Relaxed crystal structures

TiSb2S5 (C2/m), relaxed in vdW-DF-cx:
{"group": "C2/m", "cell": {"a": 12.858, "b": 3.693, "c": 9.248, "beta": 119.86}, "sites": [["Ti", "2a", 0, 0, 0], ["Sb", "4i", 0.5879, 0, 0.3766], ["S", "4i", 0.4119, 0, 0.0881], ["S", "4i", 0.1815, 0, 0.2663], ["S", "2c", 0, 0, 0.5]]}

TiSb2S5 (P2), relaxed in vdW-DF-cx:
{"group": "P2", "cell": {"a": 5.364, "b": 5.001, "c": 8.14, "beta": 103.57}, "sites": [["Ti", "1d", 0.5, 0.076, 0.5], ["Sb", "2e", 0.8233, -0.0429, 0.1695], ["S", "2e", 0.7349, 0.3166, 0.35], ["S", "2e", 0.2498, 0.7791, 0.3269], ["S", "1a", 0, 0.2856, 0]]}

ZrTiSe4S2 (Pm), relaxed in vdW-DF-cx:
{"group": "Pm", "cell": {"a": 5.207, "b": 3.573, "c": 9.113, "beta": 97.98}, "sites": [["Ti", "1a", 0.215, 0, 0.353], ["Zr", "1b", 0.78, 0.5, 0.6474], ["Se", "1a", 0.0672, 0, 0.8235], ["Se", "1a", 0.6152, 0, 0.8452], ["S", "1a", 0.7292, 0, 0.4436], ["Se", "1b", 0.9425, 0.5, 0.1863], ["Se", "1b", 0.3878, 0.5, 0.1731], ["S", "1b", 0.2579, 0.5, 0.5449]]}

TiAs2S5 (C2), relaxed in vdW-DF-cx:
{"group": "C2", "cell": {"a": 12.044, "b": 3.592, "c": 8.791, "beta": 118.43}, "sites": [["Ti", "2a", 0, 0, 0], ["As", "4c", 0.0815, 0.4106, 0.3712], ["S", "4c", 0.9065, 0.4643, 0.099], ["S", "4c", 0.184, -0.0153, 0.2772], ["S", "2b", 0, -0.02, 0.5]]}

TiAs2S5 (C2/m), no spin, relaxed in vdW-DF-cx:
{"group": "C2/m", "cell": {"a": 12.115, "b": 3.528, "c": 8.823, "beta": 119.1}, "sites": [["Ti", "2a", 0, 0, 0], ["As", "4i", 0.5809, 0, 0.3717], ["S", "4i", 0.4058, 0, 0.0965], ["S", "4i", 0.1839, 0, 0.281], ["S", "2c", 0, 0, 0.5]]}

TiAs2SeS4 (C2), relaxed in vdW-DF-cx:
{"group": "C2", "cell": {"a": 12.276, "b": 3.631, "c": 9.024, "beta": 120.18}, "sites": [["Ti", "2a", 0, 0, 0], ["As", "4c", 0.0826, 0.4121, 0.3642], ["S", "4c", 0.9074, 0.4635, 0.0922], ["S", "4c", 0.184, 0.9832, 0.2782], ["Se", "2b", 0, 0.9684, 0.5]]}

ZrAs2SeS4 (C2), no spin, relaxed in vdW-DF-cx:
{"group": "C2", "cell": {"a": 12.207, "b": 3.762, "c": 9.164, "beta": 118.97}, "sites": [["Zr", "2a", 0, 0, 0], ["As", "4c", 0.0833, 0.4131, 0.368], ["S", "4c", 0.9062, 0.4775, 0.1027], ["S", "4c", 0.1886, 1.0046, 0.2876], ["Se", "2b", 0, 0.9869, 0.5]]}

ZrAs2S5 (C2), no spin, relaxed in vdW-DF-cx:
{"group": "C2", "cell": {"a": 12.004, "b": 3.732, "c": 8.949, "beta": 117.33}, "sites": [["Zr", "2a", 0, 0, 0], ["As", "4c", 0.0819, 0.4093, 0.3746], ["S", "4c", 0.9053, 0.4768, 0.1091], ["S", "4c", 0.1881, 0.0042, 0.2871], ["S", "2b", 0, -0.0006, 0.5]]}

TiAs2Se5 (C2), relaxed in vdW-DF-cx:
{"group": "C2", "cell": {"a": 12.499, "b": 3.712, "c": 9.265, "beta": 118.92}, "sites": [["Ti", "2a", 0, 0, 0], ["As", "4c", 0.0818, 0.4248, 0.3689], ["Se", "4c", 0.8996, 0.4674, 0.0933], ["Se", "4c", 0.1902, 0.9796, 0.2796], ["Se", "2b", 0, 0.9756, 0.5]]}

TiAs2Se2S3 (C2), relaxed in vdW-DF-cx:
{"group": "C2", "cell": {"a": 12.3, "b": 3.673, "c": 8.917, "beta": 118.93}, "sites": [["Ti", "2a", 0, 0, 0], ["As", "4c", 0.0819, 0.3829, 0.3771], ["Se", "4c", 0.895, 0.4571, 0.0947], ["S", "4c", 0.1781, 0.9726, 0.2796], ["S", "2b", 0, 0.967, 0.5]]}

TiAs2S5 (C2), relaxed in r2SCAN+rVV10:
{"group": "C2", "cell": {"a": 12.099, "b": 3.667, "c": 8.77, "beta": 117.19}, "sites": [["Ti", "2a", 0, 0, 0], ["As", "4c", 0.08, 0.3835, 0.3688], ["S", "4c", 0.9098, 0.4526, 0.1043], ["S", "4c", 0.1799, 0.9828, 0.2712], ["S", "2b", 0, 0.9758, 0.5]]}
